Relaxed crystal structures

MnCoNiSn (F-43m), relaxed in r2SCAN:
{"group": "F-43m", "cell": {"a": 6.037}, "sites": [["Mn", "4a", 0, 0, 0], ["Co", "4c", 0.25, 0.25, 0.25], ["Ni", "4d", 0.75, 0.75, 0.75], ["Sn", "4b", 0.5, 0.5, 0.5]]}

MnCoRhGe (F-43m), relaxed in r2SCAN:
{"group": "F-43m", "cell": {"a": 5.894}, "sites": [["Mn", "4a", 0, 0, 0], ["Co", "4c", 0.25, 0.25, 0.25], ["Rh", "4d", 0.75, 0.75, 0.75], ["Ge", "4b", 0.5, 0.5, 0.5]]}

MnNiGe (F-43m), relaxed in r2SCAN:
{"group": "F-43m", "cell": {"a": 5.58}, "sites": [["Mn", "4a", 0, 0, 0], ["Ni", "4c", 0.25, 0.25, 0.25], ["Ge", "4b", 0.5, 0.5, 0.5]]}

MnCoRhSi (F-43m), relaxed in r2SCAN:
{"group": "F-43m", "cell": {"a": 5.796}, "sites": [["Mn", "4a", 0, 0, 0], ["Co", "4c", 0.25, 0.25, 0.25], ["Rh", "4d", 0.75, 0.75, 0.75], ["Si", "4b", 0.5, 0.5, 0.5]]}

MnCoIrSi (F-43m), relaxed in r2SCAN:
{"group": "F-43m", "cell": {"a": 5.826}, "sites": [["Mn", "4a", 0, 0, 0], ["Co", "4c", 0.25, 0.25, 0.25], ["Ir", "4d", 0.75, 0.75, 0.75], ["Si", "4b", 0.5, 0.5, 0.5]]}

MnRhIrSi (F-43m), relaxed in r2SCAN:
{"group": "F-43m", "cell": {"a": 5.967}, "sites": [["Mn", "4a", 0, 0, 0], ["Rh", "4c", 0.25, 0.25, 0.25], ["Ir", "4d", 0.75, 0.75, 0.75], ["Si", "4b", 0.5, 0.5, 0.5]]}

MnCoRhSb (F-43m), relaxed in r2SCAN:
{"group": "F-43m", "cell": {"a": 6.168}, "sites": [["Mn", "4a", 0, 0, 0], ["Co", "4c", 0.25, 0.25, 0.25], ["Rh", "4d", 0.75, 0.75, 0.75], ["Sb", "4b", 0.5, 0.5, 0.5]]}

MnCoPtSi (F-43m), relaxed in r2SCAN:
{"group": "F-43m", "cell": {"a": 5.928}, "sites": [["Mn", "4a", 0, 0, 0], ["Co", "4c", 0.25, 0.25, 0.25], ["Pt", "4d", 0.75, 0.75, 0.75], ["Si", "4b", 0.5, 0.5, 0.5]]}

MnCoRuSi (F-43m), relaxed in r2SCAN:
{"group": "F-43m", "cell": {"a": 5.758}, "sites": [["Mn", "4a", 0, 0, 0], ["Co", "4c", 0.25, 0.25, 0.25], ["Ru", "4d", 0.75, 0.75, 0.75], ["Si", "4b", 0.5, 0.5, 0.5]]}

MnCoPtAl (F-43m), relaxed in r2SCAN:
{"group": "F-43m", "cell": {"a": 5.96}, "sites": [["Mn", "4a", 0, 0, 0], ["Co", "4c", 0.25, 0.25, 0.25], ["Pt", "4d", 0.75, 0.75, 0.75], ["Al", "4b", 0.5, 0.5, 0.5]]}

MnCoIrSi (P21/m), relaxed in r2SCAN:
{"group": "P2_1/m", "cell": {"a": 5.879, "b": 4.05, "c": 5.157, "beta": 126.28}, "sites": [["Si", "2e", 0.3745, 0.25, 0.7188], ["Mn", "2e", 0.8602, 0.25, 0.75], ["Co", "2e", 0.3768, 0.25, 0.2443], ["Ir", "2e", 0.8506, 0.25, 0.2407]]}

MnCoIrSi (P42/mmc), relaxed in r2SCAN:
{"group": "P4_2/mmc", "cell": {"a": 4.142, "c": 5.771}, "sites": [["Mn", "2c", 0, 0.5, 0], ["Si", "2d", 0, 0.5, 0.5], ["Co", "2e", 0, 0, 0.25], ["Ir", "2f", 0.5, 0.5, 0.25]]}
